Relaxed surfaces of Ca3Rb2Si4Te4O24 (R-3)

Miller indices refer to the conventional cell with roughly a = 5.0 Å, c = 68.8 Å. A slab's termination, or an adsorbate's site, needn't be the most stable one. Unless it was free, the lattice is the bulk crystal's, which may come from another functional.

A (0001) slab (3 Ca, 24 O, 2 Rb, 4 Si and 4 Te atoms), relaxed in r2SCAN+rVV10 with the first 18 atoms held:
37
Lattice="5.0141 0 0 -2.507 4.3423 0 0 0 36.0559" pbc="T T F"
O 3.605 0.276 12.89
O 0.944 1.082 12.89
O 2.972 2.984 12.89
Si 0 0 14.079
Te 2.507 1.447 14.108
O 1.486 0.1 14.991
O 4.184 1.237 14.991
O 1.851 3.005 14.991
Rb 0 2.895 17.499
O 3.42 0.294 19.288
O 1.052 1.233 19.288
O 3.049 2.815 19.288
Te 0 0 20.326
Si 2.507 1.447 20.309
O 1.639 0.227 21.356
O 3.998 1.306 21.356
O 1.884 2.81 21.356
Ca 0 2.895 22.802
O 0.837 1.647 7.977
O -1.499 2.794 7.977
O 0.662 4.243 7.977
Te 2.507 1.447 8.843
Si 0 2.895 8.858
O -0.959 1.81 10.064
O 1.419 2.607 10.064
O -0.46 4.268 10.064
Ca 0 0 10.886
Ca 0 2.895 12.038
O 3.522 0.136 24.272
O 0.863 1.224 24.272
O 3.135 2.982 24.272
Si 0 0 25.313
Te 2.507 1.447 25.284
O 1.447 0.24 26.352
O 4.083 1.133 26.352
O 1.991 2.969 26.352
Rb 0 2.895 27.987

A (11-20) slab (15 Ca, 120 O, 10 Rb, 20 Si and 20 Te atoms), relaxed in r2SCAN+rVV10 with the first 61 atoms held:
185
Lattice="8.6846 0 0 2.8949 22.6641 0 0 0 28.1245" pbc="T T F"
O 2.984 12.751 12.02
O 2.815 19.149 12.097
O 8.77 1.447 12.178
O 8.574 7.812 12.212
O 2.668 1.447 12.424
O 6 7.812 12.385
O 5.424 12.751 12.499
O 8.979 19.149 12.469
O 5.931 1.447 12.571
O 2.795 7.812 12.576
O 5.575 19.149 12.607
O 8.961 12.751 12.653
O 1.662 3.515 13.01
O 6.961 9.913 12.964
O 4.442 14.852 13.041
O 9.99 21.217 13.046
O 6.943 3.515 13.149
O 1.813 9.913 13.119
O 9.922 14.852 13.232
O 4.569 21.217 13.194
O 7.347 14.852 13.406
O 7.152 21.217 13.439
O 4.422 3.515 13.52
O 4.253 9.913 13.597
Ca 0 0 14.062
Te 2.895 2.476 14.062
Si 5.79 2.493 14.062
Rb 8.685 5.303 14.062
Si 2.895 8.724 14.062
Te 5.79 8.695 14.062
Ca 8.685 10.756 14.062
Ca 2.895 11.908 14.062
Si 8.685 13.94 14.062
Te 5.79 13.969 14.062
Rb 2.895 17.361 14.062
Si 5.79 20.171 14.062
Te 8.685 20.188 14.062
O 7.326 12.751 14.528
O 7.157 19.149 14.604
O 4.427 1.447 14.685
O 4.232 7.812 14.719
O 7.01 1.447 14.931
O 1.658 7.812 14.892
O 9.767 12.751 15.006
O 4.637 19.149 14.976
O 1.589 1.447 15.078
O 7.137 7.812 15.083
O 9.917 19.149 15.114
O 4.618 12.751 15.16
O 6.004 3.515 15.517
O 2.619 9.913 15.471
O 8.785 14.852 15.549
O 6.155 9.913 15.626
O 5.648 21.217 15.553
O 2.6 3.515 15.656
O 5.579 14.852 15.739
O 8.912 21.217 15.701
O 3.005 14.852 15.913
O 2.81 21.217 15.946
O 8.764 3.515 16.028
O 8.595 9.913 16.104
O 1.869 2.681 7.7
O 4.762 13.76 7.669
O 9.482 13.12 7.826
O 6.672 2.503 7.938
O 6.911 9.967 7.872
Rb 2.978 18.885 7.921
O 2.014 9.947 8.031
O 9.888 21.129 8.023
O 4.638 21.08 8.22
Ca 2.97 12.187 8.254
O 7.402 14.775 8.437
Rb 8.487 4.618 8.463
O 4.447 3.54 8.569
Ca 8.771 10.742 8.586
O 7.127 21.634 8.71
Te 5.784 8.896 8.897
O 4.295 10.267 8.916
Si 2.881 9.153 9.145
Si 8.693 13.713 9.085
Te 5.86 13.902 9.095
Ca 2.985 22.596 9.094
Te 2.918 2.528 9.155
Si 5.714 2.511 9.23
O 3.985 7.896 9.242
O 7.106 19.319 9.159
Te 8.613 20.546 9.193
Si 5.804 20.566 9.215
O 7.302 12.644 9.492
O 4.43 1.441 9.698
O 1.626 7.955 9.832
O 6.973 1.374 10.001
O 7.054 7.762 10.022
O 4.758 19.246 9.955
O 9.779 19.254 10.049
O 1.641 1.419 10.12
O 9.783 12.619 10.146
O 4.585 12.806 10.13
O 8.936 14.829 10.384
O 6.072 3.557 10.512
O 6.136 9.844 10.641
O 2.569 9.973 10.638
O 2.568 3.587 10.657
O 5.579 14.901 10.677
O 5.656 21.323 10.732
O 2.99 14.846 10.91
O 2.811 21.201 10.912
O 8.898 21.342 10.863
O 8.767 3.485 10.969
O 8.584 9.862 10.972
Rb 7.27 17.383 11.296
Si 7.22 8.675 11.45
Ca 4.339 10.855 11.408
Rb 4.364 5.497 11.514
Te 1.419 8.716 11.54
Ca 7.308 11.736 11.523
Si 4.328 13.929 11.547
Si 1.434 2.495 11.595
Te 7.262 2.482 11.602
Te 10.155 13.894 11.552
Te 4.334 20.171 11.599
Si 10.133 20.163 11.6
Ca 4.322 0.06 11.711
Ca 7.258 22.604 16.414
Si 1.446 2.501 16.525
Te 7.245 2.493 16.526
Te 4.317 20.182 16.522
Si 10.145 20.169 16.529
Si 7.251 8.736 16.577
Te 1.424 8.77 16.572
Ca 4.271 10.928 16.601
Te 10.16 13.949 16.585
Rb 7.216 17.167 16.611
Ca 7.24 11.809 16.716
Si 4.359 13.989 16.675
Rb 4.31 5.281 16.829
O 8.768 1.463 17.212
O 8.589 7.818 17.215
O 2.995 12.802 17.152
O 2.813 19.179 17.156
O 2.682 1.322 17.262
O 5.924 1.341 17.392
O 6 7.763 17.448
O 9.01 12.691 17.487
O 5.443 12.82 17.483
O 9.011 19.077 17.467
O 5.507 19.107 17.613
O 2.644 7.835 17.741
O 6.994 9.858 17.995
O 1.797 10.045 17.979
O 9.938 21.245 18.004
O 1.8 3.41 18.075
O 4.525 14.902 18.103
O 4.606 21.29 18.123
O 6.821 3.418 18.17
O 9.954 14.709 18.292
O 7.15 21.223 18.426
O 4.277 10.02 18.633
Te 2.966 2.118 18.931
Si 5.776 2.098 18.91
O 7.595 14.768 18.882
Si 5.866 20.153 18.894
Ca 8.594 0.068 19.031
O 4.474 3.346 18.965
Te 5.72 8.762 19.03
Si 2.887 8.951 19.039
Si 8.698 13.511 18.979
Te 8.661 20.136 18.97
O 7.284 12.397 19.208
Te 5.796 13.768 19.227
O 4.452 1.03 19.414
Ca 2.809 11.923 19.538
O 7.132 19.124 19.555
O 4.178 7.889 19.687
Rb 3.093 18.046 19.661
O 6.942 1.584 19.905
Ca 8.61 10.477 19.87
O 1.691 1.535 20.102
O 9.566 12.717 20.093
Rb 8.601 3.779 20.203
O 4.908 20.161 20.187
O 2.098 9.544 20.299
O 4.669 12.697 20.252
O 9.711 19.983 20.425
O 6.817 8.904 20.455

A (1 1 -2 12) slab (15 Ca, 120 O, 10 Rb, 20 Si and 20 Te atoms), relaxed in r2SCAN+rVV10 with the first 64 atoms held:
185
Lattice="8.6846 0 0 2.8949 24.7835 0 0 0 27.2164" pbc="T T F"
Si 2.895 7.978 11.48
Te 5.79 7.951 11.468
O 4.253 9.253 11.535
Si 5.79 20.475 11.527
Te 8.685 20.49 11.533
O 7.157 19.321 11.608
O 5.563 24.741 11.622
O 4.232 6.878 11.711
O 5.424 12.293 11.68
O 8.961 12.231 11.821
O 8.826 24.681 11.757
O 1.658 6.808 11.87
O 4.637 19.171 11.948
O 7.137 6.731 12.044
O 9.917 19.115 12.075
Ca 8.685 9.836 12.302
Rb 4.342 3.835 12.389
Ca 2.895 22.755 12.535
Rb 7.237 16.89 12.682
Ca 2.895 10.89 12.768
O 1.662 1.611 12.996
O 4.442 13.995 13.026
O 6.943 1.555 13.122
O 2.619 8.495 13.249
O 9.922 13.918 13.201
O 5.648 20.828 13.313
O 6.155 8.432 13.391
O 7.347 13.848 13.359
O 8.912 20.769 13.448
Te 2.895 0.236 13.537
Si 5.79 0.251 13.544
O 4.422 1.405 13.462
O 7.326 11.473 13.535
Si 8.685 12.748 13.591
Te 5.79 12.775 13.602
O 2.81 20.669 13.673
O 7.322 23.826 13.69
Te 1.447 6.937 13.761
Si 7.237 6.963 13.772
O 8.595 8.239 13.828
Te 4.342 19.476 13.826
Si 10.132 19.46 13.819
O 2.815 18.307 13.901
O 9.905 23.726 13.915
O 8.574 5.863 14.004
O 9.767 11.279 13.972
O 4.484 23.667 14.05
O 4.618 11.216 14.114
O 6 5.793 14.162
O 8.979 18.156 14.241
O 2.795 5.716 14.337
O 5.575 18.1 14.368
Ca 4.342 8.822 14.595
Rb 8.685 2.821 14.681
Ca 7.237 21.74 14.828
Rb 2.895 15.876 14.975
Ca 7.237 9.875 15.061
O 6.004 0.597 15.288
O 8.785 12.981 15.319
O 2.6 0.541 15.415
O 6.961 7.481 15.542
O 5.579 12.904 15.494
O 9.99 19.814 15.606
O 3.005 12.834 15.652
Rb 7.357 20.556 7.697
O 1.81 2.754 7.756
O 6.841 2.718 7.981
Ca 8.584 1.358 8.146
O 4.559 15.847 8.155
Ca 2.649 14.464 8.388
O 9.65 15.852 8.407
O 5.536 22.636 8.432
O 9.04 22.516 8.624
O 6.423 10.364 8.712
O 2.712 10.517 8.667
O 7.354 14.178 8.795
O 4.463 0.975 8.884
O 4.437 3.356 8.879
O 2.796 20.616 8.922
O 8.38 7.964 9
Te 2.956 2.183 9.056
Si 5.78 2.186 9.052
Te 1.584 9.083 9.11
Te 5.759 15.132 9.302
Si 8.47 15.446 9.344
Si 7.294 9.16 9.389
O 7.13 16.479 9.42
Te 4.307 21.731 9.421
Si 10.166 21.716 9.437
O 2.821 22.927 9.422
O 6.867 0.693 9.46
O 1.702 0.766 9.507
O 9.793 13.252 9.5
O 4.704 13.459 9.488
Rb 8.067 4.989 9.647
O 5.998 7.866 9.607
O 8.727 10.247 9.591
O 9.156 20.199 9.686
O 2.828 7.701 9.782
Ca 4.536 10.816 9.765
Ca 7.667 12.086 9.762
O 5.442 20.199 9.751
Ca 7.533 23.681 10.073
Rb 2.843 18.089 10.199
O 6.064 2.618 10.673
O 2.577 2.583 10.837
O 8.766 2.339 10.916
O 8.82 15.132 10.935
O 2.963 14.845 10.951
O 1.819 9.361 11.119
O 6.954 9.452 11.09
O 5.488 15.067 11.128
O 9.969 21.911 11.135
Si 1.451 1.192 11.289
Te 7.255 1.191 11.287
O 3.013 12.52 11.308
Si 4.332 13.695 11.326
Te 10.119 13.707 11.295
O 7.159 21.685 11.281
O 4.59 21.834 11.28
O 0.102 0.046 11.512
O 0.113 0.421 15.79
O 1.638 7.239 15.768
O 4.525 19.738 15.751
O 7.12 19.66 15.833
Si 4.35 24.057 15.81
Te 10.165 24.065 15.797
O 2.961 10.433 15.877
Te 1.475 11.74 15.885
Si 4.354 11.702 15.946
Si 2.869 5.955 16.048
O 4.154 7.184 16.05
O 5.537 22.681 16.048
O 2.991 22.854 16.033
Te 5.781 6.012 16.066
Si 5.795 18.491 16.067
Te 8.63 18.514 16.052
O 1.783 4.536 16.247
O 8.873 22.651 16.156
O 8.975 10.242 16.251
O 5.412 10.328 16.262
O 7.192 17.299 16.274
O 7.088 4.587 16.418
O 4.275 4.851 16.396
O 4.709 17.041 16.543
O 9.967 17.198 16.637
Rb 4.385 1.617 17.183
Ca 2.796 20.87 17.195
Rb 7.01 14.64 17.529
Ca 8.278 7.587 17.567
Ca 2.709 8.82 17.614
O 4.459 12.014 17.616
O 4.724 24.313 17.605
O 9.941 11.807 17.748
O 9.699 24.308 17.66
O 7.207 9.43 17.763
O 5.678 18.877 17.822
O 7.351 21.603 17.793
Si 8.677 22.788 17.849
O 8.76 3.186 17.927
O 2.525 6.178 17.892
O 6.094 6.463 17.858
Te 5.86 22.776 17.898
Si 7.435 4.237 17.999
Si 8.648 10.528 17.95
O 8.942 19.081 18.027
Te 1.464 4.511 18.066
Si 10.493 17.563 18.142
Te 5.682 10.581 18.29
O 7.543 11.719 18.323
Te 4.526 17.487 18.348
O 2.975 18.758 18.301
O 7.374 23.875 18.441
O 8.559 5.49 18.555
O 9.508 9.316 18.631
O 2.847 16.374 18.565
O 9.834 21.971 18.612
O 4.531 9.15 18.69
O 4.603 21.828 18.809
O 6.249 3.835 18.93
O 9.097 17.913 18.95
Ca 4.57 5.217 18.976
O 2.662 3.797 19.215
O 5.451 16.554 19.559
Rb 2.804 23.88 19.673

A (10-17) slab (9 Ca, 72 O, 6 Rb, 12 Si and 12 Te atoms), relaxed in r2SCAN+rVV10 with the first 53 atoms held:
111
Lattice="5.0141 0 0 -2.507 24.8258 0 0 0 30.2822" pbc="T T F"
O 1.409 0.892 12.669
O 0.542 11.016 12.684
Si 2.507 17.65 12.802
O 0.944 4.111 12.913
Si 2.507 24.52 12.902
O 1.486 6.43 12.952
Rb 0 20.806 12.977
O 1.016 16.637 13.1
O 1.491 13.52 13.218
Rb 2.507 9.351 13.341
O 4.07 1.221 13.405
Si 0 5.638 13.416
O 1.021 23.728 13.366
Si 0 12.507 13.516
O 3.605 4.439 13.649
O 1.965 19.141 13.634
O 3.559 11.662 14.129
Te 2.507 0.258 14.235
O -0.868 13.961 14.203
O -0.657 7.016 14.264
O -1.677 24.192 14.404
O 3.13 17.251 14.473
Ca 0 2.731 14.715
Te 2.507 13.113 14.83
O 0.913 12.045 14.985
O 2.042 1.997 15.141
O 0.465 5.106 15.141
Ca 0 15.965 15.141
O -0.913 19.884 15.297
Te 2.507 18.816 15.452
Ca 2.507 4.373 15.567
O 1.884 14.679 15.809
O 1.677 7.738 15.878
O 3.164 0.088 16.018
Te 0 6.845 16.047
O 0.868 17.969 16.079
O 1.455 20.267 16.153
O 3.916 2.664 16.633
O 3.049 12.789 16.649
Si 0 19.422 16.766
Si 2.507 1.466 16.866
O 3.451 5.883 16.878
O 3.993 8.202 16.917
Rb 2.507 22.579 16.941
O -1.491 18.409 17.064
O -1.016 15.293 17.182
O 1.021 0.674 17.33
Rb 0 11.123 17.306
O 1.563 2.993 17.369
Si 2.507 7.41 17.38
Si 2.507 14.28 17.48
O 1.098 6.212 17.613
O -0.542 20.913 17.598
O 1.81 4.003 8.086
Te 0.112 3.015 8.221
O 2.57 10.109 8.333
O 4.157 4.442 9.052
O 3.576 2.12 9.238
O -1.08 11.885 9.374
Si 2.64 3.608 9.528
Rb -0.202 7.426 9.462
O 1.197 2.4 9.73
Si 2.52 10.865 9.754
O 1.056 9.93 10.188
O 1.929 5.202 10.3
O 1.616 12.256 10.263
O 0.407 15.647 10.427
Ca 2.251 0.109 10.7
Te -0.02 11.376 10.898
O 3.45 10.213 11.025
O 4.489 0.11 11.254
O 2.976 3.338 11.29
Ca 2.415 14.26 11.27
O 1.574 18.1 11.298
Ca -0.083 2.384 11.51
Te 0.027 17.017 11.571
O 4.141 6 11.941
O -0.646 12.938 11.858
O -1.693 23.358 11.971
Te 2.494 5.02 12.09
O 3.35 16.199 12.14
O -1.069 18.486 12.088
O 1.665 15.731 18.142
Te 0.013 2.084 18.193
O 1.069 13.443 18.194
O 3.38 1.104 18.341
O 1.693 8.572 18.311
O 0.646 18.992 18.424
Te -0.027 14.913 18.711
Ca 2.59 4.72 18.772
O 4.545 3.766 18.992
O 3.032 6.994 19.028
O 3.441 13.829 18.984
Ca 2.599 17.67 19.012
O 1.564 21.716 19.257
Te 0.02 20.554 19.384
Ca 0.256 6.994 19.583
O -0.407 16.282 19.856
O 0.578 1.902 19.982
O -1.616 19.674 20.019
O -1.056 21.999 20.094
Si 2.494 21.064 20.528
O 1.31 4.704 20.552
Si -0.133 3.496 20.755
Rb 0.202 24.503 20.82
O 1.08 20.045 20.909
O 3.945 4.983 21.044
O 3.364 2.662 21.23
O 2.444 21.821 21.95
Te 2.395 4.089 22.061
O 0.697 3.101 22.196

A (0 1 -1 11) slab (9 Ca, 72 O, 6 Rb, 12 Si and 12 Te atoms), relaxed in r2SCAN+rVV10 with the first 39 atoms held:
111
Lattice="5.0141 0 0 2.507 27.6977 0 0 0 26.2024" pbc="T T F"
O 5.556 19.783 11.146
O 4.472 0.426 11.503
O 5.882 25.423 11.75
O 1.021 5.502 11.752
O 2.042 8.06 11.766
O 1.851 13.881 12.074
Si 2.507 6.306 12.194
Ca 5.014 8.801 12.178
Te 2.507 26.396 12.156
O 4.391 21.473 12.339
O 5.958 11.056 12.439
O 3.559 18.874 12.441
Rb 2.507 1.843 12.597
O 3.523 24.803 12.632
O 3.337 4.849 12.682
Te 2.507 12.263 12.841
Si 5.014 19.833 12.852
O 4.101 27.076 12.994
O 3.916 7.12 13.103
O 3.605 10.593 13.099
Ca 2.507 22.705 13.101
O 5.928 18.335 13.208
Si 5.014 25.577 13.35
Te 5.014 5.451 13.362
O 4.184 12.864 13.52
Rb 5.014 15.87 13.606
O 6.505 20.608 13.57
O 1.563 6.657 13.763
O 6.469 26.537 13.762
O 5.637 23.938 13.863
Ca 2.507 8.912 14.024
Si 5.014 11.407 14.008
Te 2.507 19.015 14.046
O 0.657 3.832 14.129
O 5.479 9.653 14.436
O 1.486 12.211 14.451
O 4.146 19.988 14.453
O 3.049 17.287 14.699
O 4.472 25.627 15.056
O 2.461 2.226 7.329
Rb 4.991 3.451 7.498
O 4.853 15.828 7.941
O 3.542 8.257 8.124
O 4.735 10.565 8.065
O 0.887 0.098 8.246
Ca 2.584 11.405 8.207
Te 2.494 1.02 8.7
O 0.856 7.647 8.695
Si 4.952 9.074 8.736
O 7.03 23.713 8.701
O 3.569 13.458 8.918
O 6.056 21.45 8.936
O 6.044 27.16 9.043
Te 5.077 14.69 9.284
O 4.111 1.765 9.413
O 1.185 13.084 9.422
O 1.522 9.796 9.545
O 3.365 20.936 9.582
Si 2.431 22.404 9.572
Ca 5.202 25.017 9.623
Te 2.496 8.027 9.739
Si 5.037 0.303 9.816
O 1.718 15.322 10.016
Rb 2.531 18.353 9.973
O 1.446 1.371 10.214
O 4.144 9.209 10.248
O 3.976 23.133 10.164
O 3.153 26.395 10.321
Ca 5.057 11.456 10.399
Si 2.583 13.874 10.43
O 3.14 6.346 10.534
Te 4.972 21.491 10.514
O 3.006 12.171 10.926
O 4.052 14.75 10.881
O 6.578 22.489 11.043
O 3.45 22.922 15.16
O 3.469 2.963 15.321
O 4.515 5.542 15.276
O 4.381 11.367 15.669
Te 5.056 23.92 15.688
Si 4.939 3.839 15.773
Ca 2.465 6.257 15.804
O 1.861 19.016 15.882
O 3.377 8.504 15.955
O 6.075 16.342 15.988
O 6.053 22.278 16.039
O 0.789 2.392 16.186
Rb 2.483 27.058 16.23
Si 2.485 17.411 16.386
Te 5.026 9.686 16.464
Ca 4.826 20.394 16.58
Si 2.583 23.007 16.63
O 6.663 24.475 16.621
O 0.985 7.918 16.658
O 1.322 4.629 16.781
O 3.41 15.948 16.79
Te 2.445 3.023 16.918
O 3.984 18.251 17.159
O 3.952 4.255 17.285
O 3.972 23.961 17.266
Si 2.57 8.639 17.466
O 1.651 10.066 17.507
Te 5.027 16.693 17.502
O 2.998 21.698 17.501
Ca 4.937 6.309 17.995
O 1.62 17.615 17.956
O 2.786 7.148 18.138
O 3.979 9.456 18.079
O 2.668 1.885 18.262
Rb 2.53 14.262 18.704
O 5.06 15.487 18.873

A (01-12) slab (9 Ca, 72 O, 6 Rb, 12 Si and 12 Te atoms), relaxed in r2SCAN+rVV10 with the first 41 atoms held:
111
Lattice="5.0141 0 0 0 22.8482 0 0 0 28.5866" pbc="T T F"
Te 2.507 7.708 12.022
O 3.049 18.251 11.99
O 1.884 20.302 12.257
Ca 0 21.748 12.356
O 3.13 0.346 12.455
O 1.965 2.396 12.722
Te 2.507 12.94 12.69
O 0.944 11.685 12.898
Rb 0 4.16 13.028
O 4.184 13.789 13.011
O 3.164 6.634 13.455
Si 2.507 19.092 13.476
O 1.052 18.051 13.559
O 2.042 8.721 13.701
Ca 0 9.569 13.719
O 3.605 11.583 13.698
O 3.998 20.111 13.749
Te 2.507 1.173 14.106
Si 0 12.728 14.122
O 1.486 13.645 14.139
O 0.868 0.123 14.2
O 4.101 2.166 14.529
O 3.42 17.932 14.49
O 1.639 19.975 14.819
O 1.021 6.452 14.881
Si 2.507 7.37 14.897
Te 0 18.925 14.914
O 3.916 8.514 15.322
Ca 2.507 10.528 15.301
O 0.465 11.376 15.319
O 3.523 22.834 15.27
Si 0 1.006 15.544
O 1.455 2.047 15.46
O 4.358 13.463 15.564
O 3.337 6.308 16.009
Rb 2.507 15.937 15.991
O 1.563 8.412 16.121
Te 0 7.158 16.329
O 0.542 17.701 16.297
O 4.391 19.752 16.565
Ca 2.507 21.198 16.663
O 4.515 20.565 8.002
Te 0.067 13.135 8.323
O 0.638 0.579 8.359
Ca 2.714 22.157 8.375
O 4.488 2.946 8.536
O 3.482 11.863 8.713
O 1.749 14.057 8.718
Rb 2.402 4.864 8.916
Ca 2.289 9.669 8.978
O 0.85 7.419 9.136
O 3.532 18.709 9.23
O 1.118 11.848 9.352
Si 4.931 19.816 9.397
O 4.45 9.165 9.471
O 1.453 20.736 9.578
O 4.113 13.951 9.742
Te 0.045 1.682 9.787
Si 2.6 13.015 9.768
O 3.398 0.638 9.959
O 0.838 18.524 10.08
O 1.656 2.655 10.194
Si 5.009 7.898 10.488
O 3.536 6.906 10.603
Te 2.448 19.437 10.648
O 4.047 20.594 10.628
Ca 4.92 10.909 10.923
O 1.011 0.541 11.051
O 1.518 9.086 11.052
O 2.97 11.886 11.121
O 4 2.569 11.162
O 1.926 13.986 11.234
Si 2.525 1.551 11.26
Rb 0.004 16.225 11.54
O 0.883 6.806 11.648
O 4.127 8.809 11.904
O 0.674 22.691 16.836
Te 4.939 12.343 17.023
O 4.389 1.878 17.054
O 3.333 11.258 17.129
Rb 2.517 4.01 17.248
O 1.549 13.254 17.405
O 0.566 6.097 17.778
Si 0 18.544 17.756
O 4.524 8.193 17.897
O 3.599 17.405 17.867
O 0.911 10.979 18.007
Ca 2.573 9.19 18.125
O 1.495 19.606 18.08
Te 0.028 0.739 18.386
O 3.908 13.176 18.429
O 3.426 22.467 18.379
Si 2.432 12.203 18.584
O 1.594 1.865 18.676
O 0.914 17.397 18.758
O 4.12 19.453 19.025
Te 2.546 18.352 19.097
Si 2.522 0.654 19.31
O 3.379 6.127 19.266
Si 4.89 7.071 19.252
O 3.015 10.93 19.572
O 1.349 8.224 19.674
O 1.185 22.578 19.665
O 3.878 1.415 19.876
O 1.563 12.701 19.912
Ca 0.162 10.44 20.08
Rb 4.794 15.348 20.085
O 0.72 6.014 20.297
O 3.997 8.215 20.303
Te 2.407 6.934 20.689
O 2.726 17.69 20.773

A (10-11) slab (9 Ca, 72 O, 6 Rb, 12 Si and 12 Te atoms), relaxed in r2SCAN+rVV10 with the first 40 atoms held:
111
Lattice="5.0141 0 0 -2.507 22.7103 0 0 0 28.702" pbc="T T F"
Te 0 20.147 12.085
O 3.605 12.708 12.283
O 1.486 14.816 12.325
Si 0 13.912 12.483
Ca 0 10.734 12.686
O 2.042 9.898 12.829
Rb 0 5.293 13.034
O 3.164 7.803 12.984
O 1.965 3.503 13.068
O 3.13 1.438 13.195
Ca 0 0 13.372
O -0.623 21.272 13.549
Rb 2.507 17.418 13.71
O 0.542 19.208 13.675
O -0.657 14.908 13.76
O 0.465 12.812 13.914
Ca 2.507 11.976 14.057
Si 2.507 8.798 14.26
O 1.021 7.894 14.418
O -1.098 10.002 14.46
Te 2.507 2.564 14.658
O 4.101 3.619 14.886
O 0.868 1.551 14.95
Si 0 20.315 14.975
O 1.491 21.368 15.05
O 1.563 10.054 15.264
O -1.455 19.308 15.254
Te 0 14.125 15.37
O 1.677 15.02 15.524
O 3.337 7.967 15.553
Te 0 8.862 15.707
O 1.455 3.679 15.823
O 3.451 12.933 15.813
O 3.523 1.619 16.027
Si 0 2.672 16.102
O -0.868 21.436 16.126
O 0.913 19.368 16.191
Te 2.507 20.423 16.419
O 1.098 12.985 16.617
O -1.021 15.093 16.659
O 1.887 11.933 7.681
O -0.822 13.49 7.863
Ca 2.306 9.599 8.002
Si 2.783 13.065 8.367
O 0.856 7.845 8.555
O -0.51 9.739 8.564
O 4.428 3.387 8.927
Rb 2.283 5.289 8.932
O 0.571 0.99 9.056
O 2.759 19.608 9.063
Ca 0.217 11.823 9.201
O 2.011 20.853 9.169
O 1.936 14.335 9.299
Ca -0.036 22.548 9.349
Rb 0.003 16.832 9.504
Si 0.04 8.637 9.79
O 3.072 12.309 9.896
O 3.553 7.66 9.997
O 1.521 9.817 10.14
Te 0.021 2.29 10.314
O 1.64 3.3 10.551
O 3.38 1.271 10.679
Si 2.493 20.114 10.735
O -1.03 21.152 10.783
O 1.051 19.078 10.867
O -0.858 9.684 11.05
O 0.924 7.683 11.123
Te 2.505 13.723 11.059
O -0.909 14.775 11.213
Te 2.554 8.641 11.332
O 0.879 12.7 11.411
O 3.984 3.382 11.532
O 1.002 1.351 11.744
O -1.573 19.057 11.724
Si 2.504 2.401 11.795
O 1.622 21.195 11.795
Si 2.511 14.131 16.851
O -0.505 10.098 17.111
Rb 2.515 5.866 17.158
Ca 2.524 11.093 17.157
O 0.558 7.998 17.284
O 4.399 3.778 17.433
Ca 2.529 0.213 17.525
O 0.686 1.736 17.557
O 1.88 21.574 17.845
Rb -0.021 17.492 17.983
O -1.948 19.515 18.021
O 1.868 15.195 18.07
O 3.057 13.131 18.225
Si -0.135 9.073 18.603
O 3.365 8.149 18.735
O 1.353 10.245 18.832
Te 0.031 2.866 18.936
O 1.598 4.027 19.026
O 3.423 1.762 19.087
Ca 0.032 12.295 19.27
Si 2.491 20.625 19.253
O -1.012 21.703 19.288
O -1.032 10.321 19.512
O 1.018 19.59 19.535
Si 2.525 2.934 19.845
O 0.696 8.162 19.788
Te 2.591 14.375 19.755
Te 2.382 9.118 20.053
O -0.607 14.417 20.122
O 3.881 3.77 20.294
O 1.658 21.798 20.312
O 1.191 2.09 20.371
O 1.822 12.883 20.547
O -1.661 19.707 20.512
Te -0.002 20.766 20.597
